Relaxed point defects in ZnMgO2 (I41/amd)

Each is one defect in a periodic cell, named by the atoms that it adds and removes. Nearby atoms may have rearranged, and its site needn't be the most stable one. Unless it was free, the lattice is the bulk crystal's, which may come from another functional.

Zn in place of one O atom (Mg20O39Zn21, charge +3, atomic moments summing to 0.7 μB), loosely relaxed in r2SCAN:
80
Lattice="-8.4587 4.2294 0 -4.2294 -8.4587 0 4.2294 0 8.5072" pbc="T T T"
O -2.131 -4.241 0.042
Mg -10.554 -2.126 0
Mg -6.339 -2.116 0.012
Mg -2.105 -2.101 0.008
O -6.36 -0.003 0.04
Zn -4.257 -0.018 0.004
Mg -6.301 2.055 0.019
O -4.207 2.086 0.015
O -10.494 -4.254 0.09
O -6.291 -4.265 0.064
O -2.083 -0.012 0.184
Zn -4.766 -7.845 1.276
O -6.154 -6.481 2.101
Mg -10.414 -4.236 2.124
Mg -6.32 -4.221 2.127
Mg -2.064 -4.181 2.128
O -10.579 -2.137 2.09
Zn -8.432 -2.099 2.125
O -6.361 -2.124 2.098
Zn -4.303 -2.127 2.131
O -2.083 -2.09 2.122
Mg -6.406 -0.008 2.141
Zn -8.47 2.076 2.128
Zn -4.287 2.094 2.129
O -6.428 2.155 2.089
O -8.392 -4.29 2.156
O -4.196 -4.156 2.181
O -8.473 0.012 2.159
O -4.376 0.006 2.207
Mg -2.492 -0.133 2.288
Zn -4.048 -6.04 2.44
O -2.174 -8.453 4.143
O -6.297 -4.262 4.181
Mg -8.427 -4.249 4.195
O -2.107 -4.245 4.221
Zn -6.351 -2.101 4.248
O -6.387 0.008 4.249
O -2.106 -0.001 4.239
O -4.227 2.081 4.233
Zn -2.051 -6.355 4.325
Mg -4.183 -4.155 4.313
Mg -0.005 -4.226 4.262
O -8.449 -2.128 4.259
O -4.227 -2.099 4.304
Zn -2.109 -2.133 4.317
O -0.017 -2.071 4.275
Mg -4.325 -0.021 4.308
Zn -6.373 2.115 4.252
Zn -2.119 2.092 4.277
O -4.216 -6.36 4.363
Mg -0.011 -0.004 4.406
O -8.511 -4.257 6.17
Zn -6.207 -4.234 6.221
Mg -8.448 -2.125 6.342
Mg -4.26 2.03 6.291
O -2.102 -6.381 6.436
Mg -4.216 -6.349 6.423
O 0.004 -4.251 6.364
O -4.177 -4.237 6.372
Zn -2.081 -4.229 6.395
O -6.344 -2.179 6.418
Mg -4.215 -2.109 6.411
O -2.103 -2.118 6.44
Mg 0.003 -2.124 6.413
O 2.11 -2.092 6.419
Zn -6.365 -0.009 6.397
O -4.246 -0.014 6.357
Zn -2.126 -0.012 6.415
O 0.014 0.001 6.411
Zn 2.106 -0.013 6.36
O -2.127 2.149 6.437
Zn -8.063 -4.463 7.96
O 0.024 -6.497 8.441
Mg -2.142 -6.327 8.473
Zn -4.179 -4.23 8.506
Zn 0.02 -4.214 8.499
O -4.225 -2.131 8.497
O 0.014 -2.096 8.506
Zn -4.234 -0.025 8.499
O -4.225 2.122 8.451

Zn in place of one O atom (Mg20O39Zn21, charge +1, atomic moments summing to 0.8 μB), loosely relaxed in r2SCAN:
80
Lattice="-8.4587 4.2294 0 -4.2294 -8.4587 0 4.2294 0 8.5072" pbc="T T T"
Mg -6.314 -6.357 0.01
O -6.321 -4.237 0.035
O -2.102 -4.223 0.042
Mg -10.579 -2.118 0.003
Mg -2.091 -2.099 0.019
O -6.371 0.007 0.041
Mg -6.368 2.125 0.012
O -10.595 -4.229 0.074
O -2.069 0 0.099
Zn -0.016 -0.033 1.883
O -6.402 -6.359 2.099
Mg -10.308 -4.212 2.14
Mg -6.335 -4.231 2.121
Mg -2.113 -4.231 2.13
Zn -4.271 -2.152 2.128
O -10.487 -2.098 2.092
Zn -8.415 -2.078 2.119
O -6.341 -2.117 2.082
O -2.21 -2.137 2.108
Mg -6.346 -0.005 2.13
O -6.28 2.121 2.096
Zn -4.228 2.114 2.121
Zn -4.218 -6.231 2.162
O -4.232 -4.252 2.173
O -8.373 -4.214 2.165
O -8.45 0.015 2.181
O -4.318 -0.021 2.175
Mg -2.393 -0.024 2.165
Zn -8.467 1.972 2.244
Zn -2.113 -6.347 4.242
O -10.587 -4.233 4.176
Mg -8.404 -4.232 4.23
O -6.312 -4.231 4.206
O -2.114 -4.237 4.224
O -6.363 -0.002 4.23
O -2.115 -0.005 4.206
Zn -2.106 2.109 4.249
O -4.226 -6.349 4.345
Mg -4.214 -4.22 4.276
Mg -0.002 -4.24 4.286
O -8.448 -2.111 4.272
Zn -6.336 -2.112 4.254
O -4.235 -2.116 4.306
Zn -2.122 -2.124 4.272
Mg -4.279 -0.009 4.278
Zn -6.348 2.109 4.253
O -4.227 2.102 4.277
O -0.005 -2.135 4.387
Mg -0.013 -0.017 4.411
O -8.455 -4.23 6.22
Zn -6.289 -4.235 6.319
O 0.003 -4.232 6.344
Mg -8.452 -2.079 6.317
O -4.239 -0.004 6.338
Zn 2.096 -0.003 6.335
Mg -4.23 2.083 6.327
O -2.109 -6.377 6.413
Mg -4.224 -6.337 6.413
O -4.214 -4.233 6.359
Zn -2.106 -4.237 6.384
O -6.335 -2.138 6.413
Mg -4.226 -2.114 6.387
O -2.119 -2.108 6.431
Mg -0.001 -2.137 6.425
O 2.117 -2.087 6.424
Zn -6.351 0.001 6.39
Zn -2.138 0.003 6.405
O -0.002 -0.001 6.4
O -2.113 2.124 6.417
Zn -8.434 -4.202 8.125
O 0.013 -6.331 8.358
O -4.227 2.148 8.389
O -4.225 -6.345 8.476
Zn -4.189 -4.232 8.482
Zn 0.013 -4.229 8.474
O -4.227 -2.123 8.468
Mg -2.117 -2.115 8.505
O 0.001 -2.108 8.48
Zn -4.236 0.006 8.483
Zn -0.033 0.004 8.498

Zn in place of one O atom (Mg20O39Zn21, charge -1, atomic moments summing to 0.7 μB), relaxed in r2SCAN:
80
Lattice="-8.4587 4.2294 0 -4.2294 -8.4587 0 4.2294 0 8.5072" pbc="T T T"
Mg -6.305 -6.364 0.01
O -6.355 -4.229 0.046
O -2.112 -4.233 0.038
Mg -10.596 -2.119 0.01
Mg -2.088 -2.119 0.006
O -6.338 -0.007 0.045
O -2.239 -0.017 0.026
Mg -6.381 2.134 0.013
O -10.479 -4.218 0.058
Zn 0.012 0.003 1.949
O -6.469 -6.356 2.089
Mg -6.338 -4.252 2.131
Mg -2.109 -4.229 2.124
Zn -4.291 -2.163 2.121
O -2.295 -2.178 2.085
O -10.379 -2.052 2.095
Zn -8.388 -2.072 2.126
O -6.343 -2.116 2.08
Mg -2.38 -0.056 2.118
Mg -6.343 0.02 2.129
O -6.205 2.119 2.094
Zn -4.223 2.114 2.118
Zn -4.189 -6.249 2.176
O -4.252 -4.28 2.198
Mg -10.299 -4.186 2.152
O -8.358 -4.193 2.2
Zn -0.032 -2.2 2.18
O -4.323 -0.046 2.193
O -8.429 0.055 2.194
Zn -6.306 -6.364 4.229
Zn -2.13 -6.345 4.234
O -10.531 -4.222 4.231
O -6.321 -4.228 4.225
O -2.111 -4.232 4.215
Zn -2.097 -2.117 4.24
O -6.353 -0.002 4.221
O -2.135 -0.012 4.194
Zn -6.377 2.122 4.233
Mg -8.406 -4.235 4.257
Mg -4.216 -4.226 4.289
Mg 0.002 -4.223 4.274
O -8.431 -2.105 4.301
Zn -6.332 -2.109 4.268
O -4.24 -2.132 4.307
Mg -4.267 -0.014 4.256
O -4.223 2.105 4.301
O -4.228 -6.293 4.443
O -0.004 -2.158 4.435
Mg -0.001 -0.006 4.395
O -8.44 -4.231 6.274
O -0.002 -4.223 6.316
Mg -8.455 -2.076 6.328
O -4.234 -0.032 6.288
Mg -4.229 2.068 6.321
O -2.112 -6.364 6.412
Mg -4.227 -6.328 6.431
Zn -6.293 -4.233 6.364
O -4.205 -4.205 6.361
Zn -2.102 -4.24 6.378
O -6.327 -2.128 6.41
Mg -4.222 -2.112 6.379
O -2.126 -2.112 6.425
Mg -0.008 -2.136 6.421
O 2.109 -2.105 6.414
Zn -6.353 0.001 6.389
Zn -2.141 0.004 6.388
O -0.029 -0.005 6.382
Zn 2.085 -0.005 6.374
O -2.11 2.12 6.415
Zn -8.47 -4.229 8.216
O 0.005 -6.234 8.306
O -4.225 1.994 8.303
O -4.206 -2.085 8.45
O -4.23 -6.335 8.452
Zn -4.189 -4.227 8.494
Zn 0.003 -4.233 8.47
O -0.029 -2.156 8.457
Mg -2.12 -2.12 8.496
Zn -4.236 -0.01 8.471
Zn -0.051 0.004 8.495

Zn in place of one O atom (Mg20O39Zn21, charge -3, atomic moments summing to 0.6 μB), loosely relaxed in r2SCAN:
80
Lattice="-8.4587 4.2294 0 -4.2294 -8.4587 0 4.2294 0 8.5072" pbc="T T T"
Mg -6.285 -6.399 0.015
O -2.115 -4.239 0.044
Mg -10.614 -2.136 0.013
Mg -2.06 -2.109 0.011
O -6.313 -0.031 0.043
Mg -6.387 2.147 0.006
O -6.367 -4.22 0.056
Zn 0.001 0.02 1.917
O -6.518 -6.299 2.082
Mg -10.346 -4.188 2.107
Mg -6.352 -4.248 2.137
Mg -2.108 -4.236 2.116
Zn -4.295 -2.172 2.123
O -2.316 -2.22 2.073
Zn -8.387 -2.082 2.126
O -6.345 -2.124 2.076
O -10.36 -2.023 2.078
Mg -2.344 -0.053 2.111
Mg -6.332 0.003 2.128
Zn -8.464 2.047 2.124
O -6.17 2.059 2.073
Zn -4.228 2.107 2.102
Zn -4.214 -6.293 2.19
O -4.27 -4.306 2.218
O -8.384 -4.173 2.232
O -4.306 -0.08 2.214
O -8.412 0.057 2.204
Zn -2.154 -6.369 4.202
O -6.325 -4.229 4.229
O -2.103 -4.239 4.194
Zn -2.07 -2.109 4.195
O -6.355 -0.013 4.21
Zn -6.39 2.139 4.203
Zn -2.076 2.078 4.21
O -10.49 -4.223 4.294
Mg -8.411 -4.242 4.271
Mg -4.21 -4.225 4.286
Mg 0.005 -4.226 4.265
O -8.427 -2.104 4.309
Zn -6.336 -2.119 4.288
O -4.246 -2.146 4.304
Mg -4.279 -0.02 4.257
O -2.211 -0.02 4.259
Mg -0.011 0.003 4.322
O -4.233 2.102 4.309
O 0 -2.177 4.437
O -4.234 -6.263 4.473
O -8.413 -4.236 6.28
O -4.173 -4.194 6.326
O -0.003 -4.222 6.292
Mg -8.46 -2.082 6.339
O -4.256 -0.057 6.268
O -0.049 -0.013 6.319
Mg -4.23 2.056 6.322
Mg -4.221 -6.336 6.432
O -2.106 -6.35 6.413
Zn -6.28 -4.244 6.384
Zn -2.089 -4.245 6.356
O -6.327 -2.119 6.414
Mg -4.215 -2.121 6.369
O -2.121 -2.126 6.418
Mg -0.003 -2.134 6.411
O 2.11 -2.131 6.42
Zn -6.357 0.001 6.398
Zn -2.148 -0.003 6.37
Zn 2.091 -0.013 6.394
O -2.111 2.106 6.416
Zn -8.441 -4.248 8.244
O 0 -6.157 8.311
O -4.212 1.876 8.288
O -4.224 -6.347 8.431
O -0.043 -2.19 8.445
O -4.184 -2.062 8.437
O -6.089 -4.208 8.477
Zn -4.132 -4.243 8.48
Zn 0.007 -4.209 8.487
Mg -2.115 -2.126 8.484
Zn -4.243 -0.058 8.465
Zn -0.088 0.007 8.472
O 1.871 -0.036 8.475

One O vacancy (Mg40O79Zn40, charge +2), relaxed in r2SCAN:
159
Lattice="8.4587 4.2294 -8.5072 4.2294 -8.4587 -8.5072 -4.2294 8.4587 -8.5072" pbc="T T T"
O 6.411 4.229 -21.38
Zn 6.344 2.119 -21.258
O 8.458 2.164 -21.275
Zn 6.346 6.342 -21.259
O 4.239 2.127 -21.242
O 8.466 0.005 -19.186
O 4.238 4.223 -19.189
Zn 6.35 -0.002 -19.144
Zn 10.571 -0.002 -19.144
Mg 4.228 2.118 -19.143
O 6.351 2.124 -19.104
Mg 8.462 2.102 -19.114
Zn 6.328 4.227 -19.098
Mg 4.23 6.339 -19.144
O 6.351 6.33 -19.107
O 4.227 6.331 -17.058
O 8.477 -2.134 -17.04
Mg 10.583 -2.121 -17.019
Zn 4.259 0.002 -17.046
O 6.361 -0.004 -16.983
Zn 8.469 -0.003 -17.015
Mg 2.107 2.108 -17.02
O 4.217 2.096 -17.04
Mg 6.353 2.109 -17.009
O 8.468 2.106 -17.043
O 2.102 4.216 -16.974
Zn 4.223 4.225 -17.014
O 6.333 4.22 -16.968
Mg 6.341 6.338 -17.01
Zn 4.231 8.431 -17.043
O 6.329 8.468 -16.972
O 4.23 10.613 -17.033
O 2.053 0.002 -16.929
Mg 10.389 -4.23 -14.903
O 10.656 -2.172 -14.93
O 2.033 -2.056 -14.93
Zn 4.252 -2.127 -14.887
O 6.344 -2.114 -14.927
Zn 8.437 -2.101 -14.886
Mg 2.3 0.001 -14.903
Mg 6.365 -0.001 -14.889
O 8.483 -0.022 -14.851
O 2.036 2.059 -14.931
Zn 4.259 2.124 -14.888
O 6.357 2.106 -14.926
Zn 8.465 2.116 -14.889
Zn 0.002 2.258 -14.905
Mg 2.118 4.247 -14.888
O 4.212 4.202 -14.851
Mg 6.346 4.224 -14.888
O 2.115 6.344 -14.928
Zn 4.229 6.325 -14.889
O 6.336 6.337 -14.926
Mg 2.113 8.442 -14.888
Mg 6.343 8.439 -14.889
Zn 4.228 10.431 -14.905
O 2.195 10.63 -14.931
O 8.415 -4.228 -14.849
O 4.274 -0.001 -14.85
O 0.004 4.262 -14.848
O 4.227 8.427 -14.848
O 2.049 0.001 -12.873
Mg 4.22 -4.223 -12.763
O 6.332 -4.225 -12.794
Mg 8.436 -4.231 -12.752
Zn 2.113 -2.112 -12.752
Zn 6.344 -2.114 -12.759
Mg 4.252 0.002 -12.752
O 6.357 -0.003 -12.794
Mg 8.469 -0.005 -12.763
O 0.001 2.066 -12.768
Zn 2.116 2.111 -12.752
Zn 6.354 2.109 -12.77
O 2.106 4.215 -12.802
Mg 4.223 4.224 -12.763
O 6.338 4.219 -12.807
Mg 0 4.25 -12.755
Zn 2.115 6.344 -12.759
Zn 6.34 6.339 -12.77
Mg 4.231 8.439 -12.755
Mg 0.008 8.465 -12.763
O 2.124 8.473 -12.803
O 6.333 8.468 -12.806
O 4.214 -2.1 -12.733
O 8.474 -2.128 -12.732
O 4.221 2.103 -12.735
O 8.47 2.108 -12.734
O 4.227 6.333 -12.72
O 0.004 6.356 -12.72
Mg 0.001 0 -12.578
Mg 4.227 -6.332 -10.662
O 4.22 -4.23 -10.671
O 4.222 0.007 -10.682
O 8.468 0.002 -10.671
Mg 8.462 2.103 -10.661
O -0.007 4.225 -10.68
O 4.233 4.221 -10.668
Zn 6.329 4.228 -10.677
Zn -2.098 8.462 -10.676
O -0.003 8.467 -10.667
O 6.338 -6.352 -10.595
Zn 6.341 -4.229 -10.637
O 2.109 -2.1 -10.599
Mg 4.23 -2.108 -10.637
O 6.345 -2.114 -10.601
O 0.001 0 -10.612
Zn 2.131 0.003 -10.59
Zn 6.347 0.001 -10.638
Mg -0.002 2.128 -10.607
O 2.109 2.106 -10.597
Mg 4.232 2.113 -10.636
O 6.351 2.124 -10.595
Zn -2.112 4.232 -10.637
Zn 2.109 4.232 -10.637
Mg -0.002 6.347 -10.635
O 2.115 6.344 -10.593
Mg 4.232 6.342 -10.634
O 6.35 6.33 -10.593
O -2.119 6.359 -10.593
O 4.233 -2.101 -8.551
O 4.23 -6.382 -8.526
O 2.131 -4.238 -8.465
Zn 4.229 -4.201 -8.536
Mg 2.119 -2.108 -8.502
Mg 6.345 -2.114 -8.511
Zn 0.001 0 -8.475
O 2.127 0.01 -8.46
Zn 4.237 0.006 -8.507
O 6.358 0.014 -8.467
O -0.008 2.125 -8.536
Mg 2.107 2.121 -8.501
O 4.243 2.135 -8.532
Mg 6.353 2.122 -8.513
Zn -0.009 4.233 -8.508
O 2.099 4.234 -8.475
Zn 4.201 4.229 -8.539
Mg 2.115 6.345 -8.509
Mg -2.123 6.351 -8.512
O -0.017 6.364 -8.533
O 6.407 4.229 -8.422
Mg 2.116 -4.209 -6.381
O 2.123 -2.107 -6.418
Zn 4.23 -2.095 -6.383
Mg 2.114 0.006 -6.381
Zn -0.006 2.114 -6.381
O 2.102 2.124 -6.418
Zn 4.201 2.106 -6.38
Mg 2.095 4.232 -6.381
O 0 0 -6.345
O 4.248 0.029 -6.343
O -0.023 4.252 -6.344
O 2.127 -4.237 -4.298
Zn 2.12 -2.109 -4.262
Mg 0 0 -4.273
O 2.122 0.012 -4.3
Zn 2.105 2.121 -4.263
O -0.01 2.122 -4.227
O 0 0.001 -2.203
Zn 0 0.001 -0.176

One Zn vacancy (Mg40O80Zn39, charge -2), relaxed in r2SCAN:
159
Lattice="8.4587 4.2294 -8.5072 4.2294 -8.4587 -8.5072 -4.2294 8.4587 -8.5072" pbc="T T T"
Zn 6.36 2.122 -21.287
O 6.332 4.229 -21.295
Zn 6.362 6.337 -21.288
O 4.231 2.114 -21.226
O 8.458 2.108 -21.208
Zn 6.338 0.001 -19.15
O 8.453 -0.004 -19.185
O 4.226 4.233 -19.186
Mg 4.222 2.106 -19.136
O 6.343 2.118 -19.099
Mg 8.457 2.108 -19.141
Zn 6.338 4.229 -19.147
Mg 4.233 6.345 -19.149
O 6.348 6.344 -19.1
Zn 6.338 8.464 -19.134
O 8.441 -2.092 -17.054
O 4.242 2.145 -17.053
O 8.449 2.116 -17.053
O 4.236 6.356 -17.058
O 4.232 10.444 -17.054
Mg 10.622 -2.167 -17.015
O 2.245 0.002 -16.975
Zn 4.236 0.004 -17.015
O 6.333 0.006 -16.97
Zn 8.462 -0.01 -17.015
O 10.544 0.012 -16.976
Mg 2.063 2.067 -17.014
Mg 6.339 2.12 -17.014
O 2.139 4.247 -16.974
Zn 4.221 4.227 -17.014
O 6.346 4.239 -16.975
Mg 2.115 6.344 -17.013
Mg 6.351 6.349 -17.015
Zn 4.234 8.452 -17.013
Zn -0.002 2.024 -15.001
Zn 4.233 10.663 -15.001
Mg 10.627 -4.232 -14.934
O 2.12 -2.114 -14.93
Zn 4.223 -2.102 -14.9
O 6.344 -2.115 -14.925
Zn 8.466 -2.129 -14.9
O 10.569 -2.117 -14.93
Mg 2.063 0.001 -14.933
Mg 6.344 0.002 -14.88
O 2.118 2.115 -14.928
Zn 4.224 2.108 -14.895
O 6.345 2.117 -14.929
Zn 8.459 2.107 -14.881
Mg 2.105 4.221 -14.892
Mg 6.339 4.231 -14.887
O 2.115 6.343 -14.925
Zn 4.232 6.35 -14.878
O 6.349 6.345 -14.93
Mg 2.126 8.466 -14.893
Mg 6.336 8.466 -14.892
O 2.112 10.571 -14.928
O 8.446 -4.233 -14.825
O 4.243 0.003 -14.825
O 8.455 -0.005 -14.843
O -0.001 4.239 -14.834
O 4.227 4.235 -14.843
O 4.232 8.448 -14.834
O 0 -0.001 -14.733
Mg 4.227 -4.232 -12.758
O 6.343 -4.232 -12.796
Mg 8.462 -4.233 -12.763
Zn 2.098 -2.109 -12.78
Zn 6.345 -2.115 -12.761
O 2.128 -0.001 -12.788
Mg 4.228 0.003 -12.763
O 6.346 0.001 -12.796
Mg 8.463 0.001 -12.759
Zn 2.101 2.107 -12.78
Mg -0.002 4.215 -12.769
O 2.118 4.229 -12.805
Mg 4.244 4.226 -12.753
O 6.339 4.23 -12.821
Zn 2.115 6.344 -12.761
Mg -0.013 8.461 -12.753
O 2.113 8.458 -12.805
Mg 4.233 8.471 -12.769
O 4.228 -2.114 -12.725
O 8.461 -2.117 -12.725
Mg 0.001 -0.001 -12.745
O 0.002 2.12 -12.701
O 4.229 2.115 -12.718
Zn 6.351 2.131 -12.741
O 8.46 2.102 -12.733
O 0.001 6.341 -12.716
O 4.23 6.346 -12.716
Zn 6.353 6.328 -12.742
O 4.227 -4.217 -10.697
O 0.001 -0.001 -10.665
O 4.235 -0.004 -10.678
O 8.463 -0.014 -10.697
O 0.008 4.231 -10.678
O 4.22 4.227 -10.688
O 0.011 8.46 -10.688
Mg 4.229 -6.397 -10.588
O 6.343 -6.34 -10.592
Zn 2.122 -4.236 -10.627
Zn 6.331 -4.237 -10.621
O 2.112 -2.115 -10.593
Mg 4.228 -2.116 -10.641
O 6.345 -2.115 -10.597
Zn 2.122 -0.001 -10.64
Zn 6.358 0.006 -10.622
Mg 0.003 2.12 -10.634
O 2.118 2.11 -10.592
Mg 4.238 2.123 -10.629
O 6.346 2.109 -10.592
Mg 8.461 2.167 -10.588
Zn 2.122 4.227 -10.643
O -2.113 6.341 -10.593
O 2.116 6.343 -10.597
Mg 4.238 6.333 -10.629
O 6.344 6.346 -10.593
Mg -0.007 6.354 -10.629
Zn 6.435 4.226 -10.521
Zn -2.203 8.461 -10.52
O 4.224 -2.127 -8.551
O 4.228 -6.215 -8.546
Zn 4.226 -4.224 -8.506
Mg 2.109 -2.121 -8.507
Zn 0.001 -0.001 -8.507
O 2.114 -0.011 -8.468
Zn 4.24 0.002 -8.507
O 6.322 -0.019 -8.467
O 0.011 2.112 -8.546
Mg 2.121 2.108 -8.507
O 4.218 2.084 -8.545
Mg 6.397 2.162 -8.507
O -2.083 4.217 -8.469
Zn -0.001 4.238 -8.507
O 2.127 4.223 -8.463
Zn 4.224 4.225 -8.508
O 6.215 4.227 -8.468
O 0.019 6.321 -8.547
Mg 2.115 6.344 -8.508
Mg -2.161 6.396 -8.508
Mg 2.124 -4.238 -6.385
O 2.111 -2.118 -6.423
Zn 4.228 -2.122 -6.371
Mg 2.122 -0.003 -6.38
Zn 0.001 2.121 -6.374
O 2.115 2.111 -6.421
Zn 4.236 2.121 -6.388
Mg 2.116 4.227 -6.373
O 0.001 -0.001 -6.349
O 4.233 -0.007 -6.336
O 0.005 4.233 -6.336
O 2.116 -4.229 -4.296
Mg 0.001 -0.001 -4.27
O 2.122 -0.002 -4.313
O -2.115 4.228 -4.296
Zn 2.108 -2.1 -4.234
O 0.001 2.127 -4.226
Zn 2.11 2.097 -4.234
O 0.001 -0.001 -2.282

One Mg vacancy (Mg39O80Zn40, charge -2), relaxed in r2SCAN:
159
Lattice="8.4587 4.2294 -8.5072 4.2294 -8.4587 -8.5072 -4.2294 8.4587 -8.5072" pbc="T T T"
Zn 6.424 2.195 -21.269
O 6.189 4.229 -21.306
Zn 6.424 6.263 -21.267
O 8.459 1.96 -21.23
O 4.211 2.102 -21.229
Zn 6.353 0.01 -19.158
O 8.46 -0.021 -19.168
Zn 10.567 0.008 -19.154
Mg 8.458 2.165 -19.189
O 4.21 4.228 -19.173
Zn 6.42 4.228 -19.245
Mg 4.237 2.122 -19.147
O 6.344 2.114 -19.103
Mg 4.239 6.336 -19.149
O 6.345 6.346 -19.103
O 4.23 2.116 -17.055
O 4.229 6.351 -17.061
O 4.227 10.556 -17.07
O 8.459 -2.113 -17.05
Mg 10.585 -2.12 -17.007
O 2.141 0 -16.986
Zn 4.228 0.003 -17.002
O 6.341 0.001 -16.979
Zn 8.461 0.001 -17.027
Mg 2.106 2.108 -17.006
Mg 6.349 2.127 -17.023
O 8.458 2.087 -17.043
O 2.12 4.229 -16.969
Zn 4.244 4.227 -17.036
O 6.326 4.231 -16.958
Zn 8.458 4.229 -17.001
Mg 6.35 6.336 -17.023
Zn 4.231 8.475 -16.993
O -0.001 0 -15.014
O 8.437 -4.232 -14.861
O 2.114 -2.114 -14.926
Zn 4.219 -2.104 -14.871
O 6.343 -2.115 -14.933
Zn 8.468 -2.125 -14.872
O 10.572 -2.115 -14.926
O 4.249 0.002 -14.861
Mg 6.351 -0.001 -14.895
O 2.116 2.113 -14.926
Zn 4.221 2.109 -14.875
O 6.347 2.115 -14.929
Zn 8.46 2.108 -14.896
O -0.003 4.248 -14.857
Mg 2.105 4.219 -14.88
Mg 6.336 4.228 -14.89
O 2.114 6.344 -14.934
Zn 4.228 6.341 -14.899
O 6.345 6.342 -14.929
O 4.23 8.44 -14.856
Mg 2.122 8.469 -14.88
Mg 6.336 8.467 -14.882
O 2.112 10.575 -14.926
Mg 10.623 -4.23 -14.84
Mg 2.064 0.001 -14.84
O 8.459 -0.005 -14.847
Zn -0.003 2.038 -14.785
O 4.225 4.231 -14.845
Zn 4.231 10.65 -14.785
Mg 4.218 -4.217 -12.762
O 6.332 -4.235 -12.805
Mg 8.422 -4.231 -12.762
Zn 6.343 -2.115 -12.759
Zn 2.033 -2.034 -12.76
O 2.268 0.001 -12.799
Mg 4.264 0.002 -12.762
O 6.354 0.006 -12.805
Mg 8.469 -0.013 -12.762
O 10.56 0.017 -12.8
Zn 2.033 2.034 -12.761
Zn 6.342 2.118 -12.76
O 2.122 4.248 -12.8
Mg 4.216 4.219 -12.76
O 6.348 4.236 -12.801
Mg -0.003 4.265 -12.761
Zn 2.114 6.344 -12.763
Zn 6.347 6.345 -12.762
O 2.106 8.44 -12.8
Mg 4.231 8.423 -12.761
Mg 0.012 8.47 -12.761
O 4.247 -2.123 -12.722
O 8.439 -2.106 -12.722
O 4.246 2.128 -12.722
O 8.452 2.119 -12.72
O -0.002 2.269 -12.723
O 4.234 6.333 -12.717
O -0.007 6.355 -12.717
O 4.23 -4.226 -10.677
Zn 2.037 0.002 -10.737
O 4.247 0.002 -10.666
O 8.456 -0.004 -10.677
Mg -0.001 2.065 -10.682
Zn 2.103 4.22 -10.651
O 4.223 4.228 -10.675
O -0.003 4.25 -10.661
O 0.004 8.46 -10.675
Mg 4.227 -6.337 -10.631
O 6.341 -6.346 -10.593
Zn 6.34 -4.229 -10.623
O 2.112 -2.117 -10.596
Mg 4.218 -2.106 -10.641
O 6.343 -2.115 -10.589
Zn 6.347 -0.001 -10.623
O 2.113 2.115 -10.596
Mg 4.22 2.108 -10.64
O 6.345 2.116 -10.593
Mg 8.459 2.108 -10.631
Zn -2.11 4.222 -10.646
Zn 6.336 4.227 -10.626
O -2.116 6.349 -10.593
O 2.114 6.344 -10.589
Mg 4.228 6.337 -10.626
O 6.344 6.34 -10.593
Mg 0 6.352 -10.626
Zn -2.108 8.461 -10.626
O -0.001 0 -10.508
O 4.23 -6.327 -8.563
O 4.228 -2.121 -8.553
O 2.115 -4.231 -8.467
Zn 4.226 -4.245 -8.486
Mg 2.107 -2.107 -8.516
Mg 6.343 -2.115 -8.507
O 2.131 -0.002 -8.452
Zn 4.213 0.002 -8.529
O 6.337 0.001 -8.461
O -0.001 2.142 -8.536
Mg 2.108 2.103 -8.516
O 4.227 2.114 -8.548
Mg 6.351 2.121 -8.499
O -2.116 4.231 -8.467
Zn -0.004 4.229 -8.52
O 2.116 4.229 -8.472
Zn 4.229 4.226 -8.495
O 6.316 4.229 -8.478
Mg -2.127 6.35 -8.499
O -0.002 6.342 -8.543
Mg 2.114 6.344 -8.507
Mg 2.121 -4.238 -6.375
O 2.112 -2.112 -6.422
Zn 4.229 -2.111 -6.392
Mg 2.121 0.002 -6.383
Zn -0.003 2.122 -6.389
O 2.109 2.114 -6.421
Zn 4.236 2.12 -6.369
Mg 2.106 4.23 -6.388
O -0.001 0 -6.341
O 4.232 -0.002 -6.338
O -0.002 4.234 -6.339
Zn 2.111 -2.116 -4.254
Mg -0.001 0 -4.254
O 2.109 -0.006 -4.294
Zn 2.115 2.111 -4.253
O -2.102 4.212 -4.293
O 0.006 2.11 -4.213
O -0.001 0 -2.166
Zn -0.001 0 -0.014
